Relaxed crystal structures

RbCuSe (P63/mmc), relaxed in r2SCAN:
{"group": "P6_3/mmc", "cell": {"a": 4.183, "c": 10.33}, "sites": [["Rb", "2a", 0, 0, 0], ["Cu", "2d", "1/3", "2/3", 0.75], ["Se", "2c", "1/3", "2/3", 0.25]]}
